Relaxed structures: Pnma TiSi(001) on Pm-3m NiAl(110)

4 cells of TiSi(001) on 8 of NiAl(110), with [120] along [1-13]; the film is strained by +3.0% and −4.9% in the plane and +0.4% along its normal. The learned potential PET-MAD placed the film on the substrate, for up to three pairs of terminations. DFT then relaxed up to 6 Å on each side of the interface, with the rest of the substrate held and the rest of the film rigid, and the same atoms of each slab alone.

The interface (48 Al, 48 Ni, 40 Si and 40 Ti atoms), relaxed in r2SCAN+rVV10:
176
Lattice="-8.5717 -4.0408 0 5.7145 -8.0815 0 0 0 38.4" pbc="T T F"
Al -4.286 -8.078 7.622
Al -1.429 -8.078 7.622
Al 1.428 -8.078 7.622
Al 4.285 -8.078 7.622
Al -7.144 -4.037 7.622
Al -4.286 -4.037 7.622
Al -1.429 -4.037 7.622
Al 1.428 -4.037 7.622
Ni -2.857 -10.1 7.76
Ni 0 -10.1 7.76
Ni -5.715 -6.059 7.76
Ni -2.857 -6.059 7.76
Ni 0 -6.059 7.76
Ni 2.857 -6.059 7.76
Ni -2.857 -2.018 7.76
Ni 0 -2.018 7.76
Al -1.43 -10.102 9.683
Ni -2.858 -8.082 9.737
Ni -0.001 -8.082 9.737
Ni 2.856 -8.082 9.737
Al -4.287 -6.061 9.683
Al -1.429 -6.061 9.683
Al 1.428 -6.061 9.683
Al 4.285 -6.061 9.683
Ni -5.715 -4.041 9.737
Ni -2.858 -4.041 9.737
Ni -0.001 -4.041 9.737
Ni 2.856 -4.041 9.737
Al -4.287 -2.02 9.683
Al -1.429 -2.02 9.683
Al 1.428 -2.02 9.683
Ni -0.001 0 9.737
Ni -2.857 -10.102 11.706
Ni 0 -10.102 11.706
Al -4.286 -8.082 11.714
Al -1.429 -8.082 11.714
Al 1.428 -8.082 11.714
Al 4.285 -8.082 11.714
Ni -5.714 -6.061 11.706
Ni -2.857 -6.061 11.706
Ni 0 -6.061 11.706
Ni 2.857 -6.061 11.706
Al -7.144 -4.041 11.714
Al -4.286 -4.041 11.714
Al -1.429 -4.041 11.714
Al 1.428 -4.041 11.714
Ni -2.857 -2.021 11.706
Ni 0 -2.021 11.706
Ni -2.817 -12.101 13.693
Al -4.278 -10.093 13.699
Al -1.387 -10.096 13.729
Ni -2.824 -8.1 13.73
Ni -0.009 -8.072 13.721
Ni 2.851 -8.075 13.748
Al -4.317 -6.059 13.706
Al -1.422 -6.052 13.698
Al 1.406 -6.051 13.732
Ni -5.715 -4.026 13.739
Ni 2.818 -4.039 13.717
Al 1.436 -10.094 13.762
Ni -2.855 -4.027 13.76
Ni -0.036 -4.038 13.762
Al -1.42 -2.016 13.77
Al 1.405 -2.022 13.766
Ni -2.853 -6.021 15.607
Ni -2.798 -10.122 15.683
Al -4.277 -8.078 15.668
Al 1.371 -8.06 15.711
Al 4.375 -8.078 15.654
Ni 2.884 -6.052 15.684
Ni -0.007 -10.064 15.826
Al -1.495 -8.072 15.823
Ni -5.74 -6.08 15.761
Ni -0.105 -6.032 15.768
Al -7.124 -4.048 15.786
Al -4.286 -4.013 15.766
Al 1.382 -4.047 15.767
Ni -2.834 -1.995 15.833
Al -1.457 -3.987 15.869
Ni -0.021 -2.034 15.913
Ni 2.994 -8.018 17.496
Al -4.209 -9.914 17.616
Al -4.263 -6.242 17.597
Al 1.466 -6.184 17.626
Al -1.631 -5.996 17.716
Ni 2.819 -4.085 17.67
Ni -2.875 -11.993 17.753
Ni -0.098 -7.992 17.776
Ni -5.68 -4.149 17.759
Al -1.323 -10.076 17.887
Al 1.484 -9.814 17.865
Al -7.112 -6.093 17.929
Ni -3.057 -3.811 17.901
Ni 0.172 -4.113 18.031
Al -1.372 -1.919 18.118
Ni -2.56 -8.021 18.853
Si -1.533 -4.132 19.615
Si 1.937 -4.912 19.663
Si -5.126 -3.147 19.729
Si -3.041 -10.183 19.768
Ti 3.272 -7.332 19.751
Ti -0.153 -6.34 19.882
Ti -3.723 -5.31 19.927
Ti -7.341 -4.221 19.911
Si 1.243 -8.239 20.849
Si -5.913 -6.196 20.789
Si -0.912 -1.082 20.845
Ti -0.935 -9.4 20.887
Ti -4.528 -8.378 20.878
Si -2.313 -7.188 20.927
Ti 0.429 -3.285 20.942
Ti -3.051 -2.367 20.884
Ti -3.234 -10.963 22.226
Ti 1.77 -5.902 22.169
Ti -1.795 -4.897 22.177
Ti -5.357 -3.92 22.207
Si 3.144 -8.154 22.295
Si -0.401 -7.159 22.321
Si -4.001 -6.162 22.325
Si -7.556 -5.121 22.325
Si -1.122 -10.17 23.354
Si -4.708 -9.151 23.352
Si 0.295 -4.109 23.366
Si -3.271 -3.1 23.359
Ti -1.084 -1.879 23.44
Ti 1.072 -8.961 23.45
Ti -2.503 -7.957 23.461
Ti -6.09 -6.931 23.455
Ti 3.331 -7.377 24.737
Ti -0.238 -6.367 24.742
Ti -3.81 -5.358 24.742
Ti -7.384 -4.343 24.746
Si -3.049 -10.21 24.803
Si 1.951 -5.159 24.803
Si -1.621 -4.149 24.803
Si -5.192 -3.139 24.803
Ti -0.955 -9.389 25.95
Ti -4.527 -8.379 25.95
Si 1.236 -8.189 25.89
Si -2.335 -7.179 25.89
Si -5.907 -6.169 25.89
Ti 0.473 -3.328 25.95
Ti -3.098 -2.317 25.95
Si -0.907 -1.118 25.89
Ti -3.226 -10.991 27.248
Ti 1.774 -5.939 27.248
Ti -1.797 -4.929 27.248
Ti -5.369 -3.919 27.248
Si 3.155 -8.152 27.28
Si -0.417 -7.141 27.28
Si -3.988 -6.131 27.28
Si -7.56 -5.121 27.28
Si -1.136 -10.187 28.39
Si -4.707 -9.177 28.39
Ti 1.056 -8.98 28.414
Ti -2.515 -7.97 28.414
Ti -6.087 -6.96 28.414
Si 0.293 -4.126 28.39
Si -3.279 -3.116 28.39
Ti -1.087 -1.909 28.414
Ti 3.338 -7.406 29.706
Ti -0.233 -6.396 29.706
Ti -3.805 -5.386 29.706
Ti -7.377 -4.376 29.706
Si -3.051 -10.235 29.92
Si 1.949 -5.184 29.92
Si -1.623 -4.174 29.92
Si -5.194 -3.164 29.92
Ti -0.913 -9.221 30.79
Ti -4.484 -8.211 30.79
Ti 0.516 -3.16 30.79
Ti -3.055 -2.15 30.79
Si 1.27 -8.127 30.888
Si -2.301 -7.117 30.888
Si -5.873 -6.107 30.888
Si -0.873 -1.056 30.888

The strained slab of Pnma TiSi(001) alone (40 Si and 40 Ti atoms), relaxed in r2SCAN+rVV10:
80
Lattice="-8.5717 -4.0408 0 5.7145 -8.0815 0 0 0 25.6" pbc="T T F"
Si -3.021 -10.119 7.197
Si 1.98 -5.068 7.197
Si -1.592 -4.058 7.197
Si -5.163 -3.047 7.197
Ti 3.363 -7.167 7.294
Ti -0.207 -6.157 7.294
Ti -3.78 -5.147 7.294
Ti -7.35 -4.137 7.294
Si 1.228 -8.151 8.183
Si -2.344 -7.14 8.184
Si -5.916 -6.13 8.183
Si -0.915 -1.079 8.184
Ti -0.961 -9.417 8.423
Ti -4.532 -8.407 8.423
Ti 0.468 -3.356 8.423
Ti -3.103 -2.346 8.423
Ti -3.233 -10.952 9.705
Si 3.142 -8.13 9.713
Si -0.43 -7.12 9.713
Si -4.001 -6.11 9.713
Ti 1.767 -5.901 9.705
Si -7.573 -5.1 9.713
Ti -1.804 -4.891 9.705
Ti -5.376 -3.881 9.705
Si -1.137 -10.139 10.849
Si -4.709 -9.129 10.849
Si 0.292 -4.078 10.849
Si -3.28 -3.068 10.849
Ti 1.053 -8.925 10.864
Ti -2.518 -7.914 10.864
Ti -6.09 -6.904 10.864
Ti -1.09 -1.853 10.864
Ti 3.324 -7.363 12.173
Ti -0.248 -6.353 12.173
Ti -3.82 -5.343 12.173
Ti -7.391 -4.332 12.173
Si -3.057 -10.181 12.256
Si 1.943 -5.13 12.256
Si -1.628 -4.12 12.256
Si -5.2 -3.11 12.256
Si 1.229 -8.16 13.344
Si -2.343 -7.15 13.344
Si -5.914 -6.14 13.344
Si -0.914 -1.089 13.344
Ti -0.963 -9.36 13.403
Ti -4.534 -8.35 13.403
Ti 0.466 -3.299 13.403
Ti -3.106 -2.289 13.403
Ti -3.234 -10.962 14.701
Si 3.147 -8.123 14.733
Si -0.424 -7.112 14.733
Si -3.996 -6.102 14.733
Ti 1.767 -5.911 14.701
Si -7.567 -5.092 14.733
Ti -1.805 -4.901 14.701
Ti -5.377 -3.89 14.701
Si -1.143 -10.158 15.843
Si -4.715 -9.148 15.843
Si 0.285 -4.097 15.843
Si -3.286 -3.087 15.843
Ti 1.049 -8.951 15.867
Ti -2.523 -7.941 15.867
Ti -6.094 -6.931 15.867
Ti -1.094 -1.88 15.867
Ti 3.33 -7.378 17.159
Ti -0.241 -6.367 17.159
Ti -3.813 -5.357 17.159
Ti -7.384 -4.347 17.159
Si -3.059 -10.207 17.373
Si 1.941 -5.156 17.373
Si -1.63 -4.145 17.373
Si -5.202 -3.135 17.373
Ti -0.92 -9.192 18.243
Ti -4.492 -8.182 18.243
Ti 0.508 -3.131 18.243
Ti -3.063 -2.121 18.243
Si 1.263 -8.098 18.341
Si -2.309 -7.088 18.341
Si -5.88 -6.078 18.341
Si -0.88 -1.027 18.341
